Relaxed structures: P-3m1 MgBr2(0001) on R3m GeTe(11-20)

10 cells of MgBr2(0001) on 5 of GeTe(11-20), with [1-210] along [1-102]; the film is strained by +3.5% and −1.1% in the plane and −0.2% along its normal. The learned potential PET-MAD placed the film on the substrate, for up to three pairs of terminations. DFT then relaxed up to 6 Å on each side of the interface, with the rest of the substrate held and the rest of the film rigid, and the same atoms of each slab alone.

The interface (60 Br, 55 Ge, 30 Mg and 55 Te atoms), relaxed in r2SCAN+rVV10:
200
Lattice="4.6005 6.0019 0 -12.3965 12.0039 0 0 0 53.76" pbc="T T F"
Te -0.215 2.761 7.013
Te -8.573 8.762 7.013
Te -4.253 8.762 7.013
Te 0.066 8.762 7.013
Te -8.292 14.764 7.013
Ge -4.338 6.07 7.282
Ge -0.019 6.07 7.282
Ge 4.301 6.07 7.282
Ge -8.377 12.072 7.282
Ge -4.057 12.072 7.282
Ge -2.24 2.937 8.893
Ge 2.08 2.937 8.893
Ge -6.278 8.939 8.893
Ge -1.959 8.939 8.893
Ge -5.997 14.941 8.893
Te -2.236 5.783 9.086
Te 2.084 5.783 9.086
Te -10.594 11.785 9.086
Te -6.274 11.785 9.086
Te -1.955 11.785 9.086
Te -0.178 2.795 11.279
Te -8.536 8.796 11.279
Te -4.216 8.796 11.279
Te 0.103 8.796 11.279
Te -8.255 14.798 11.279
Ge -4.125 6.08 11.358
Ge 0.194 6.08 11.358
Ge 4.514 6.08 11.358
Ge -8.164 12.082 11.358
Ge -3.844 12.082 11.358
Ge -2.038 2.988 13.343
Ge 2.281 2.988 13.343
Te -2.186 5.795 13.343
Te 2.133 5.795 13.343
Ge -6.077 8.99 13.343
Ge -1.757 8.99 13.343
Te -10.544 11.797 13.343
Te -6.225 11.797 13.343
Te -1.905 11.797 13.343
Ge -5.796 14.992 13.343
Te -0.167 2.794 15.431
Ge -4.057 5.989 15.431
Ge 0.262 5.989 15.431
Ge 4.582 5.989 15.431
Te -8.525 8.796 15.431
Te -4.206 8.796 15.431
Te 0.114 8.796 15.431
Ge -8.096 11.991 15.431
Ge -3.776 11.991 15.431
Te -8.244 14.798 15.431
Ge -2.038 2.988 17.52
Ge 2.281 2.988 17.52
Te -2.186 5.795 17.52
Te 2.133 5.795 17.52
Ge -6.077 8.99 17.52
Ge -1.757 8.99 17.52
Te -10.544 11.797 17.52
Te -6.225 11.797 17.52
Te -1.905 11.797 17.52
Ge -5.796 14.992 17.52
Te -0.167 2.794 19.608
Ge -4.057 5.989 19.608
Ge 0.262 5.989 19.608
Ge 4.582 5.989 19.608
Te -8.525 8.796 19.608
Te -4.206 8.796 19.608
Te 0.114 8.796 19.608
Ge -8.096 11.991 19.608
Ge -3.776 11.991 19.608
Te -8.244 14.798 19.608
Ge -2.038 2.988 21.696
Ge 2.281 2.988 21.696
Te -2.186 5.795 21.696
Te 2.133 5.795 21.696
Ge -6.077 8.99 21.696
Ge -1.757 8.99 21.696
Te -10.544 11.797 21.696
Te -6.225 11.797 21.696
Te -1.905 11.797 21.696
Ge -5.796 14.992 21.696
Ge -4.146 6.087 23.653
Ge 0.176 6.09 23.654
Ge 4.497 6.09 23.659
Ge -8.182 12.088 23.661
Ge -3.865 12.086 23.657
Te -0.196 2.794 23.765
Te -8.558 8.795 23.775
Te -4.238 8.795 23.77
Te 0.084 8.796 23.765
Te -8.275 14.797 23.771
Te -2.264 5.793 25.897
Te 2.075 5.802 25.901
Te -10.606 11.807 25.927
Te -6.307 11.799 25.938
Te -1.997 11.792 25.919
Ge -2.271 2.932 26.056
Ge 2.057 2.943 26.055
Ge -6.303 8.931 26.079
Ge -1.992 8.925 26.07
Ge -6.016 14.946 26.07
Ge -4.365 6.085 27.705
Ge -0.038 6.095 27.694
Ge 4.28 6.122 27.723
Ge -4.089 12.106 27.74
Ge -8.405 12.129 27.751
Te -0.262 2.788 27.93
Te -4.268 8.748 27.943
Te -8.601 8.769 27.944
Te 0.04 8.759 27.931
Te -8.341 14.797 27.937
Br 1.298 2.094 31.401
Br -2.587 2.706 31.388
Br 3.565 5.114 31.377
Br -0.296 5.706 31.374
Br -4.156 6.3 31.392
Br -1.874 9.319 31.391
Br -5.736 9.927 31.399
Br -9.581 10.525 31.392
Br -3.401 12.895 31.413
Br -7.241 13.492 31.415
Mg -0.782 1.309 32.87
Mg 1.519 4.307 32.87
Mg -2.347 4.902 32.876
Mg -0.052 7.913 32.859
Mg -3.918 8.515 32.87
Mg -7.772 9.116 32.881
Mg -1.611 11.5 32.895
Mg -5.466 12.103 32.909
Mg -9.318 12.708 32.896
Mg -7.021 15.715 32.876
Br 1.754 6.51 34.349
Br -0.536 3.511 34.355
Br -2.102 7.106 34.35
Br -5.96 7.708 34.365
Br 0.198 10.104 34.364
Br -3.668 10.701 34.382
Br -7.53 11.307 34.387
Br -11.389 11.912 34.368
Br -5.216 14.317 34.373
Br -9.071 14.92 34.364
Br 1.211 2.136 37.612
Br -2.648 2.736 37.612
Br 3.511 5.137 37.612
Br -0.348 5.737 37.612
Br -4.208 6.337 37.612
Br -1.907 9.338 37.612
Br -5.767 9.938 37.612
Br -9.626 10.539 37.612
Br -3.467 12.939 37.612
Br -7.326 13.539 37.612
Mg -0.841 1.334 39.096
Mg 1.459 4.335 39.096
Mg -2.4 4.935 39.096
Mg -0.1 7.936 39.096
Mg -3.959 8.536 39.096
Mg -7.819 9.137 39.096
Mg -1.659 11.537 39.096
Mg -5.519 12.138 39.096
Mg -9.378 12.738 39.096
Mg -7.078 15.739 39.096
Br -0.593 3.534 40.581
Br 1.707 6.534 40.581
Br -2.152 7.135 40.581
Br -6.012 7.735 40.581
Br 0.148 10.136 40.581
Br -3.712 10.736 40.581
Br -7.571 11.336 40.581
Br -11.43 11.936 40.581
Br -5.271 14.337 40.581
Br -9.13 14.937 40.581
Br 1.16 2.165 43.817
Br -2.7 2.765 43.817
Br 3.46 5.166 43.817
Br -0.399 5.766 43.817
Br -4.259 6.367 43.817
Br -1.959 9.368 43.817
Br -5.818 9.968 43.817
Br -9.678 10.568 43.817
Br -3.518 12.969 43.817
Br -7.377 13.569 43.817
Mg -0.893 1.365 45.298
Mg 1.407 4.366 45.298
Mg -2.452 4.966 45.298
Mg -0.152 7.967 45.298
Mg -4.011 8.567 45.298
Mg -7.871 9.168 45.298
Mg -1.711 11.568 45.298
Mg -5.571 12.169 45.298
Mg -9.43 12.769 45.298
Mg -7.13 15.77 45.298
Br -0.65 3.565 46.79
Br 1.65 6.566 46.79
Br -2.209 7.166 46.79
Br -6.069 7.766 46.79
Br 0.091 10.167 46.79
Br -3.769 10.767 46.79
Br -7.628 11.367 46.79
Br -11.488 11.967 46.79
Br -5.328 14.368 46.79
Br -9.187 14.968 46.79

The strained slab of P-3m1 MgBr2(0001) alone (60 Br and 30 Mg atoms), relaxed in r2SCAN+rVV10:
90
Lattice="4.6005 6.0019 0 -12.3965 12.0039 0 0 0 28.8" pbc="T T F"
Br 1.264 2.106 6.7
Br -2.594 2.707 6.702
Br 3.565 5.106 6.701
Br -0.294 5.708 6.702
Br -4.154 6.308 6.701
Br -1.855 9.307 6.699
Br -5.712 9.91 6.7
Br -9.572 10.509 6.7
Br -3.412 12.911 6.702
Br -7.273 13.51 6.701
Mg -0.793 1.307 8.191
Mg 1.507 4.308 8.19
Mg -2.352 4.911 8.192
Mg -0.052 7.912 8.191
Mg -3.911 8.511 8.191
Mg -7.769 9.113 8.19
Mg -1.611 11.51 8.19
Mg -5.47 12.113 8.191
Mg -9.331 12.712 8.19
Mg -7.029 15.714 8.191
Br -0.547 3.508 9.671
Br 1.752 6.508 9.671
Br -2.106 7.11 9.673
Br -5.966 7.708 9.67
Br 0.195 10.111 9.674
Br -3.665 10.711 9.672
Br -7.525 11.313 9.672
Br -11.384 11.911 9.673
Br -5.222 14.313 9.671
Br -9.083 14.912 9.671
Br 1.194 2.157 12.922
Br -2.665 2.757 12.922
Br 3.495 5.158 12.922
Br -0.365 5.758 12.922
Br -4.224 6.358 12.922
Br -1.924 9.359 12.922
Br -5.783 9.959 12.922
Br -9.643 10.559 12.922
Br -3.483 12.96 12.922
Br -7.343 13.56 12.922
Mg -0.858 1.355 14.406
Mg 1.442 4.356 14.406
Mg -2.417 4.956 14.406
Mg -0.117 7.957 14.406
Mg -3.976 8.557 14.406
Mg -7.836 9.158 14.406
Mg -1.676 11.558 14.406
Mg -5.535 12.159 14.406
Mg -9.395 12.759 14.406
Mg -7.095 15.76 14.406
Br -0.61 3.554 15.891
Br 1.691 6.555 15.891
Br -2.169 7.156 15.891
Br -6.028 7.756 15.891
Br 0.131 10.157 15.891
Br -3.728 10.757 15.891
Br -7.588 11.357 15.891
Br -11.447 11.957 15.891
Br -5.287 14.358 15.891
Br -9.147 14.958 15.891
Br 1.143 2.186 19.127
Br -2.716 2.786 19.127
Br 3.443 5.187 19.127
Br -0.416 5.787 19.127
Br -4.276 6.388 19.127
Br -1.975 9.389 19.127
Br -5.835 9.989 19.127
Br -9.694 10.589 19.127
Br -3.535 12.99 19.127
Br -7.394 13.59 19.127
Mg -0.91 1.386 20.609
Mg 1.391 4.387 20.609
Mg -2.469 4.987 20.609
Mg -0.169 7.988 20.609
Mg -4.028 8.588 20.609
Mg -7.887 9.189 20.609
Mg -1.728 11.589 20.609
Mg -5.587 12.19 20.609
Mg -9.447 12.79 20.609
Mg -7.146 15.791 20.609
Br -0.667 3.586 22.101
Br 1.633 6.587 22.101
Br -2.226 7.187 22.101
Br -6.086 7.787 22.101
Br 0.074 10.188 22.101
Br -3.785 10.788 22.101
Br -7.645 11.388 22.101
Br -11.504 11.988 22.101
Br -5.345 14.389 22.101
Br -9.204 14.989 22.101
